Relaxed structures: I-42d AgGaSe2(101) on I4/mmm Ba2ZnN2(110)

1 cell of AgGaSe2(101) on 1 of Ba2ZnN2(110), with [010] along [1-10]; the film is strained by +3.5% and −2.0% in the plane and −0.3% along its normal. The learned potential PET-MAD placed the film on the substrate, for up to three pairs of terminations. DFT then relaxed up to 6 Å on each side of the interface, with the rest of the substrate held and the rest of the film rigid, and the same atoms of each slab alone.

The interface (10 Ag, 16 Ba, 10 Ga, 16 N, 20 Se and 8 Zn atoms), relaxed in r2SCAN+rVV10:
80
Lattice="5.863 0 0 -2.9315 6.4571 0 0 0 60.48" pbc="T T F"
Ba 0 2.092 6.515
Ba 2.933 4.366 6.515
Zn -0.01 6.453 6.543
N 2.927 1.811 6.655
N -0.024 4.637 6.659
Zn 5.858 0 9.339
N -0.006 1.819 9.332
N 2.921 4.638 9.333
Ba 2.93 2.002 9.427
Ba -0.003 4.459 9.429
Zn 2.931 0 12.346
N 2.932 1.824 12.346
Ba 0 2.006 12.346
Ba 2.931 4.451 12.346
N 0 4.633 12.346
Zn 0 0 15.277
N 0 1.824 15.277
Ba 2.931 2.006 15.277
Ba 0 4.451 15.277
N 2.932 4.633 15.277
Zn 2.931 0 18.209
N 2.932 1.824 18.209
Ba 0 2.006 18.209
Ba 2.931 4.451 18.209
N 0 4.633 18.209
Zn 0 0 21.14
N 0 1.824 21.14
Ba 2.931 2.006 21.14
Ba 0 4.451 21.14
N 2.932 4.633 21.14
N 2.949 1.924 24.012
Ba -0.011 2.062 23.986
Zn 2.934 0.091 24.119
Ba 2.927 4.517 24.114
N 0.002 4.74 24.289
N 0.131 1.49 26.472
Ba 2.855 1.78 26.93
Zn 3.006 6.274 27.122
Ba -0.067 4.035 27.2
N 3.102 4.438 27.545
Se 1.036 6.383 29.243
Ga 2.652 4.511 29.393
Se 1.264 2.534 29.987
Ga 2.4 0.587 30.912
Se -1.924 5.122 31.353
Ag -0.346 3.106 31.994
Se 3.769 1.213 32.786
Ag 2.375 5.642 33.426
Se 0.989 3.558 34.23
Ga 2.436 1.671 34.734
Se -1.766 6.154 35.381
Ga -0.495 4.182 36.031
Se 3.921 2.294 36.534
Ag 5.335 0.217 37.337
Se 0.821 4.671 37.999
Ag 2.403 2.668 38.658
Se 0.989 0.592 39.463
Ga -0.496 5.162 39.967
Se 4.097 3.188 40.614
Ga -0.495 1.216 41.263
Se 0.989 5.785 41.767
Ag 2.403 3.709 42.57
Se 0.822 1.706 43.232
Ag -0.529 6.159 43.891
Se 3.92 4.083 44.695
Ga -0.496 2.196 45.2
Se 4.097 0.223 45.847
Ga 2.436 4.708 46.496
Se 0.989 2.82 47
Ag 2.403 0.743 47.803
Se -2.11 5.197 48.465
Ag -0.529 3.193 49.124
Se 3.915 1.147 49.931
Ga 2.454 5.747 50.427
Se 1.196 3.747 51.039
Ga 2.515 1.821 51.817
Se -1.806 6.254 52.185
Ag -0.813 3.761 52.647
Ag 5.203 0.966 53.43
Se 3.301 2.422 53.977

The strained slab of I-42d AgGaSe2(101) alone (10 Ag, 10 Ga and 20 Se atoms), relaxed in r2SCAN+rVV10:
40
Lattice="5.863 0 0 -2.9315 6.4571 0 0 0 38.4" pbc="T T F"
Se 1.057 6.402 6.748
Se 1.132 2.493 7.561
Ga 2.094 4.643 7.859
Ga 2.453 0.651 8.431
Se -1.812 5.11 9.097
Ag -0.325 2.972 9.698
Se 3.739 1.173 10.436
Ag 2.397 5.644 11.087
Se 1.002 3.562 11.904
Ga 2.449 1.675 12.409
Se -1.753 6.159 13.056
Ga -0.482 4.187 13.705
Se 3.934 2.299 14.209
Ag 5.348 0.222 15.012
Se 0.835 4.676 15.674
Ag 2.416 2.673 16.333
Se 1.002 0.597 17.137
Ga -0.482 5.167 17.642
Se 4.11 3.193 18.289
Ga -0.482 1.221 18.938
Se 1.003 5.79 19.442
Ag 2.416 3.713 20.245
Se 0.835 1.711 20.907
Ag -0.516 6.164 21.566
Se 3.934 4.088 22.37
Ga -0.482 2.201 22.875
Se 4.11 0.227 23.522
Ga 2.45 4.713 24.171
Se 1.003 2.824 24.675
Ag 2.417 0.748 25.478
Se -2.097 5.202 26.14
Ag -0.516 3.198 26.799
Se 3.929 1.152 27.606
Ga 2.467 5.752 28.102
Se 1.209 3.752 28.714
Ga 2.529 1.825 29.492
Se -1.792 6.259 29.859
Ag -0.799 3.766 30.322
Ag 5.216 0.971 31.104
Se 3.314 2.427 31.652

The interface (10 Ag, 16 Ba, 10 Ga, 16 N, 20 Se and 8 Zn atoms), relaxed in r2SCAN+rVV10:
80
Lattice="5.863 0 0 -2.9315 6.4571 0 0 0 60.48" pbc="T T F"
Ba 0 2.092 6.598
Ba 2.933 4.366 6.598
Zn -0.01 6.453 6.625
N 2.927 1.811 6.737
N -0.024 4.637 6.741
Zn 5.858 0 9.421
N -0.006 1.819 9.414
N 2.921 4.638 9.415
Ba 2.93 2.002 9.509
Ba -0.003 4.459 9.512
Zn 2.931 0 12.428
N 2.932 1.824 12.428
Ba 0 2.006 12.428
Ba 2.931 4.451 12.428
N 0 4.633 12.428
Zn 0 0 15.36
N 0 1.824 15.36
Ba 2.931 2.006 15.36
Ba 0 4.451 15.36
N 2.932 4.633 15.36
Zn 2.931 0 18.291
N 2.932 1.824 18.291
Ba 0 2.006 18.291
Ba 2.931 4.451 18.291
N 0 4.633 18.291
Zn 0 0 21.223
N 0 1.824 21.223
Ba 2.931 2.006 21.223
Ba 0 4.451 21.223
N 2.932 4.633 21.223
N 2.922 1.841 24.125
Ba -0.013 2.019 24.115
Zn 2.931 0.023 24.173
Ba 2.931 4.455 24.172
N 0.018 4.668 24.229
N 0.011 1.751 26.79
Zn 2.958 6.391 26.949
Ba 2.874 1.974 27.044
Ba -0.002 4.371 27.148
N 3.011 4.565 27.059
Ag -0.135 1.599 29.071
Ag 3.081 4.791 29.287
Se 3.65 0.036 29.49
Se 1.175 2.765 30.877
Ga 2.432 0.711 31.385
Se -1.907 5.168 31.736
Ga -0.567 3.271 32.514
Se 3.909 1.382 33.16
Ag 2.421 5.721 33.774
Se 0.687 3.877 34.498
Ag 2.268 1.873 35.157
Se -2.077 6.254 35.961
Ga -0.63 4.367 36.466
Se 3.962 2.393 37.113
Ga 5.233 0.421 37.762
Se 0.855 4.99 38.266
Ag 2.269 2.914 39.069
Se 0.687 0.911 39.731
Ag -0.663 5.364 40.39
Se 3.786 3.288 41.194
Ga -0.63 1.401 41.699
Se 1.03 5.885 42.346
Ga 2.302 3.913 42.995
Se 0.855 2.025 43.499
Ag -0.663 6.405 44.302
Se 3.619 4.402 44.964
Ag -0.663 2.398 45.623
Se 3.786 0.322 46.427
Ga 2.301 4.892 46.932
Se 1.03 2.919 47.579
Ga 2.302 0.947 48.228
Se -2.077 5.516 48.732
Ag -0.68 3.435 49.545
Se 3.595 1.446 50.199
Ag 2.449 6.093 50.943
Se 0.974 3.953 51.542
Ga 2.311 1.955 52.207
Ga -0.984 4.422 52.777
Se 0.986 0.113 53.075
Se 3.844 2.661 53.891

The strained slab of I-42d AgGaSe2(101) alone (10 Ag, 10 Ga and 20 Se atoms), relaxed in r2SCAN+rVV10:
40
Lattice="5.863 0 0 -2.9315 6.4571 0 0 0 38.4" pbc="T T F"
Se 3.194 0.161 6.758
Ag 5.119 1.594 7.285
Ag 2.018 5.256 8.059
Se 1.013 2.784 8.543
Ga 2.413 0.774 8.908
Se -1.842 5.301 9.669
Ga -0.592 3.303 10.297
Se 3.807 1.443 10.796
Ag 2.303 5.843 11.586
Se 0.706 3.861 12.26
Ag 2.287 1.857 12.919
Se -2.058 6.238 13.723
Ga -0.611 4.351 14.228
Se 3.981 2.378 14.875
Ga 5.252 0.406 15.524
Se 0.874 4.975 16.028
Ag 2.288 2.898 16.831
Se 0.706 0.895 17.492
Ag -0.645 5.348 18.152
Se 3.805 3.272 18.956
Ga -0.611 1.385 19.46
Se 1.049 5.869 20.108
Ga 2.321 3.897 20.757
Se 0.874 2.009 21.261
Ag -0.644 6.389 22.063
Se 3.637 4.386 22.725
Ag -0.645 2.382 23.385
Se 3.805 0.306 24.189
Ga 2.32 4.876 24.693
Se 1.049 2.903 25.34
Ga 2.321 0.931 25.99
Se -2.058 5.5 26.493
Ag -0.662 3.419 27.307
Se 3.614 1.431 27.961
Ag 2.467 6.078 28.705
Se 0.992 3.937 29.303
Ga 2.329 1.939 29.969
Ga -0.966 4.406 30.539
Se 1.005 0.098 30.837
Se 3.863 2.645 31.653
